Relaxed structures: Ta2Te

In Ta2Te, every Ta atom was replaced by V, Nb or Sb. Each began in the structure of Ta2Te, and the atoms and the lattice relaxed within its symmetry.

Ta2Te (P4/nmm), relaxed in r2SCAN+D3(BJ) (our DFT code):
{"group": "P4/nmm", "origin": 2, "cell": {"a": 3.44, "c": 10.832}, "sites": [["Ta", "2c", 0.25, 0.25, 0.2119], ["Ta", "2c", 0.25, 0.25, 0.9291], ["Te", "2c", 0.25, 0.25, 0.647]]}

Ta2Te (P4/nmm), relaxed in rVV10 (our DFT code):
{"group": "P4/nmm", "origin": 2, "cell": {"a": 3.478, "c": 11.132}, "sites": [["Ta", "2c", 0.25, 0.25, 0.2086], ["Ta", "2c", 0.25, 0.25, 0.9298], ["Te", "2c", 0.25, 0.25, 0.6476]]}

Ta2Te (P4/nmm), relaxed in vdW-DF3-opt2 (Quantum ESPRESSO):
{"group": "P4/nmm", "origin": 2, "cell": {"a": 3.446, "c": 10.926}, "sites": [["Ta", "2c", 0.25, 0.25, 0.2096], ["Ta", "2c", 0.25, 0.25, 0.9297], ["Te", "2c", 0.25, 0.25, 0.6468]]}

Ta2Te (P4/nmm), relaxed in HSE06+D3(BJ) (our DFT code):
{"group": "P4/nmm", "origin": 2, "cell": {"a": 3.41, "c": 10.222}, "sites": [["Ta", "2c", 0.25, 0.25, 0.2246], ["Ta", "2c", 0.25, 0.25, 0.9257], ["Te", "2c", 0.25, 0.25, 0.6331]]}

Ta2Te (P4/nmm), relaxed in optB88-vdW (CP2K):
{"group": "P4/nmm", "origin": 2, "cell": {"a": 3.471, "c": 11.161}, "sites": [["Ta", "2c", 0.25, 0.25, 0.2049], ["Ta", "2c", 0.25, 0.25, 0.9308], ["Te", "2c", 0.25, 0.25, 0.6502]]}

V2Te (P4/nmm), relaxed in vdW-DF3-opt2 (Quantum ESPRESSO):
{"group": "P4/nmm", "origin": 2, "cell": {"a": 3.223, "c": 10.44}, "sites": [["Te", "2c", 0.25, 0.25, 0.6589], ["V", "2c", 0.25, 0.25, 0.1902], ["V", "2c", 0.25, 0.25, 0.9328]]}

V2Te (P4/nmm), relaxed in optB88-vdW (CP2K):
{"group": "P4/nmm", "origin": 2, "cell": {"a": 3.269, "c": 10.629}, "sites": [["Te", "2c", 0.25, 0.25, 0.6623], ["V", "2c", 0.25, 0.25, 0.1861], ["V", "2c", 0.25, 0.25, 0.9344]]}

Sb2Te (P4/nmm), unstable to distortion according to a learned potential, relaxed in r2SCAN+D3(BJ) (our DFT code):
{"group": "P4/nmm", "origin": 2, "cell": {"a": 3.793, "c": 13.245}, "sites": [["Sb", "2c", 0.25, 0.25, 0.2746], ["Sb", "2c", 0.25, 0.25, 0.9483], ["Te", "2c", 0.25, 0.25, 0.6235]]}

Sb2Te (P4/nmm), unstable to distortion according to a learned potential, relaxed in rVV10 (our DFT code):
{"group": "P4/nmm", "origin": 2, "cell": {"a": 3.868, "c": 13.147}, "sites": [["Sb", "2c", 0.25, 0.25, 0.2723], ["Sb", "2c", 0.25, 0.25, 0.9453], ["Te", "2c", 0.25, 0.25, 0.6198]]}

Sb2Te (P4/nmm), unstable to distortion according to a learned potential, relaxed in HSE06+D3(BJ) (our DFT code):
{"group": "P4/nmm", "origin": 2, "cell": {"a": 3.676, "c": 11.895}, "sites": [["Sb", "2c", 0.25, 0.25, 0.2625], ["Sb", "2c", 0.25, 0.25, 0.9369], ["Te", "2c", 0.25, 0.25, 0.61]]}

V2Te (P4/nmm), held on the lattice of Ta2Te, relaxed in r2SCAN+D3(BJ) (our DFT code):
{"group": "P4/nmm", "origin": 2, "cell": {"a": 3.44, "c": 10.831}, "sites": [["Te", "2c", 0.25, 0.25, 0.6991], ["V", "2c", 0.25, 0.25, 0.1677], ["V", "2c", 0.25, 0.25, 0.9544]]}

V2Te (P4/nmm), held on the lattice of Ta2Te, relaxed in rVV10 (our DFT code):
{"group": "P4/nmm", "origin": 2, "cell": {"a": 3.478, "c": 11.137}, "sites": [["Te", "2c", 0.25, 0.25, 0.6921], ["V", "2c", 0.25, 0.25, 0.1725], ["V", "2c", 0.25, 0.25, 0.9441]]}

V2Te (P4/nmm), held on the lattice of Ta2Te, relaxed in HSE06+D3(BJ) (our DFT code):
{"group": "P4/nmm", "origin": 2, "cell": {"a": 3.412, "c": 10.2}, "sites": [["Te", "2c", 0.25, 0.25, 0.6873], ["V", "2c", 0.25, 0.25, 0.1761], ["V", "2c", 0.25, 0.25, 0.9572]]}
